Relaxed structures: P63/mmc Re(10-10) on Fm-3m TaN(100)

5 cells of Re(10-10) on 6 of TaN(100), with [0001] along [001]; the film is strained by −1.3% and −4.3% in the plane and +1.9% along its normal. The learned potential PET-MAD placed the film on the substrate, for up to three pairs of terminations. DFT then relaxed up to 6 Å on each side of the interface, with the rest of the substrate held and the rest of the film rigid, and the same atoms of each slab alone.

The interface (N36Re50Ta36), relaxed in r2SCAN+rVV10:
122
Lattice="3.1032 3.1032 0 -9.3095 9.3095 0 0 0 38.4" pbc="T T F"
N -0.277 3.003 7.149
N 2.826 3.003 7.149
N -3.381 6.106 7.149
N -0.277 6.106 7.149
N -6.484 9.209 7.149
N -3.381 9.209 7.149
Ta 1.273 1.448 7.51
Ta -1.831 4.551 7.51
Ta 1.272 4.551 7.51
Ta -4.934 7.654 7.51
Ta -1.831 7.654 7.51
Ta -4.934 10.757 7.51
Ta -0.238 3.025 9.435
Ta 2.865 3.025 9.435
Ta -3.341 6.128 9.435
Ta -0.238 6.128 9.435
Ta -6.444 9.231 9.435
Ta -3.341 9.231 9.435
N 1.314 1.476 9.686
N -1.789 4.58 9.686
N 1.314 4.58 9.686
N -4.892 7.683 9.686
N -1.789 7.683 9.686
N -4.892 10.786 9.686
N -0.301 3.011 11.69
N 2.802 3.011 11.69
N -3.404 6.114 11.69
N -0.301 6.114 11.69
N -6.507 9.217 11.69
N -3.404 9.217 11.69
Ta 1.259 1.462 11.901
Ta -1.844 4.565 11.901
Ta 1.259 4.565 11.901
Ta -4.947 7.668 11.901
Ta -1.844 7.668 11.901
Ta -4.947 10.771 11.901
Ta -0.048 6.099 13.887
Ta -3.372 9.001 13.897
Ta -6.338 12.266 13.882
N 1.229 1.622 14.006
N 1.331 4.358 14.049
N -1.82 4.775 13.988
Ta -3.374 6.288 13.985
N -5.156 7.647 13.983
N -1.592 7.631 13.993
Ta -6.655 9.219 14.039
N -4.889 10.538 14.037
Ta -0.416 3.025 14.073
Ta 1.304 1.302 16.137
N 2.693 3.02 16.086
Ta -1.765 4.443 16.099
N -0.317 6.137 16.149
Ta -4.805 7.596 16.078
Ta -1.907 7.667 16.092
N -3.398 9.267 16.131
Ta -4.948 10.87 16.145
Ta 1.255 4.61 16.209
N -3.323 6.025 16.188
N -0.2 2.934 16.327
N -6.369 9.157 16.309
N 1.337 1.399 18.25
N -1.845 4.576 18.206
N -4.864 7.598 18.195
N -1.822 7.658 18.218
N -4.862 10.692 18.337
Ta -6.343 12.194 18.332
N 1.299 4.533 18.408
Ta -3.341 9.168 18.413
Ta -0.295 6.133 18.475
Ta -6.415 9.143 18.784
Ta -0.19 2.917 18.954
Ta -3.366 6.099 18.986
Re -4.77 10.615 20.471
Re 0.828 5.012 20.597
Re -1.016 6.854 20.91
Re -2.862 8.703 20.92
Re 2.683 3.159 20.959
Re 0.26 2.48 21.631
Re -5.362 8.098 21.589
Re -7.213 9.953 21.624
Re -1.621 4.355 21.652
Re -3.505 6.24 21.716
Re -3.831 9.672 23.129
Re 1.75 4.09 23.245
Re -0.089 5.929 23.172
Re -5.669 11.509 23.184
Re -1.958 7.797 23.345
Re -6.305 9.042 24.048
Re 1.147 1.591 24.111
Re -0.71 3.447 24.078
Re -2.566 5.302 24.104
Re -4.457 7.193 24.102
Re 2.704 3.136 25.674
Re 0.838 5.003 25.669
Re -1.02 6.859 25.682
Re -2.896 8.735 25.683
Re -4.747 10.588 25.653
Re 0.218 2.52 26.53
Re -1.644 4.382 26.53
Re -3.506 6.244 26.53
Re -5.368 8.105 26.53
Re -7.23 9.967 26.53
Re 1.767 4.071 28.139
Re -0.095 5.933 28.139
Re -1.957 7.795 28.139
Re -3.819 9.656 28.139
Re -5.681 11.518 28.139
Re 1.148 1.59 28.983
Re -0.714 3.452 28.983
Re -2.576 5.314 28.983
Re -4.438 7.176 28.983
Re -6.299 9.038 28.983
Re 2.698 3.143 30.578
Re 0.836 5.004 30.578
Re -1.026 6.866 30.578
Re -2.888 8.728 30.578
Re -4.75 10.59 30.578
Re 0.218 2.521 31.282
Re -1.644 4.383 31.282
Re -3.506 6.245 31.282
Re -5.367 8.107 31.282
Re -7.229 9.968 31.282

The strained slab of P63/mmc Re(10-10) alone (Re50), relaxed in r2SCAN+rVV10:
50
Lattice="3.1032 3.1032 0 -9.3095 9.3095 0 0 0 24" pbc="T T F"
Re 2.746 3.142 6.768
Re 0.884 5.004 6.768
Re -0.978 6.865 6.768
Re -2.84 8.727 6.768
Re -4.702 10.589 6.768
Re 0.262 2.522 7.52
Re -1.6 4.384 7.52
Re -3.461 6.246 7.52
Re -5.323 8.108 7.52
Re -7.185 9.97 7.52
Re 1.814 4.073 9.092
Re -0.048 5.935 9.092
Re -1.909 7.797 9.092
Re -3.771 9.659 9.092
Re -5.633 11.521 9.092
Re 1.194 1.591 9.976
Re -0.668 3.453 9.976
Re -2.53 5.315 9.976
Re -4.392 7.176 9.976
Re -6.254 9.038 9.976
Re 2.745 3.142 11.558
Re 0.883 5.004 11.558
Re -0.979 6.866 11.558
Re -2.841 8.728 11.558
Re -4.703 10.59 11.558
Re 0.263 2.522 12.412
Re -1.599 4.384 12.412
Re -3.46 6.245 12.412
Re -5.322 8.107 12.412
Re -7.184 9.969 12.412
Re 1.812 4.073 14.021
Re -0.05 5.935 14.021
Re -1.912 7.797 14.021
Re -3.774 9.659 14.021
Re -5.636 11.52 14.021
Re 1.194 1.592 14.865
Re -0.668 3.454 14.865
Re -2.53 5.316 14.865
Re -4.392 7.178 14.865
Re -6.254 9.04 14.865
Re 2.743 3.145 16.46
Re 0.882 5.006 16.46
Re -0.98 6.868 16.46
Re -2.842 8.73 16.46
Re -4.704 10.592 16.46
Re 0.264 2.523 17.163
Re -1.598 4.385 17.163
Re -3.46 6.247 17.163
Re -5.322 8.108 17.163
Re -7.184 9.97 17.163
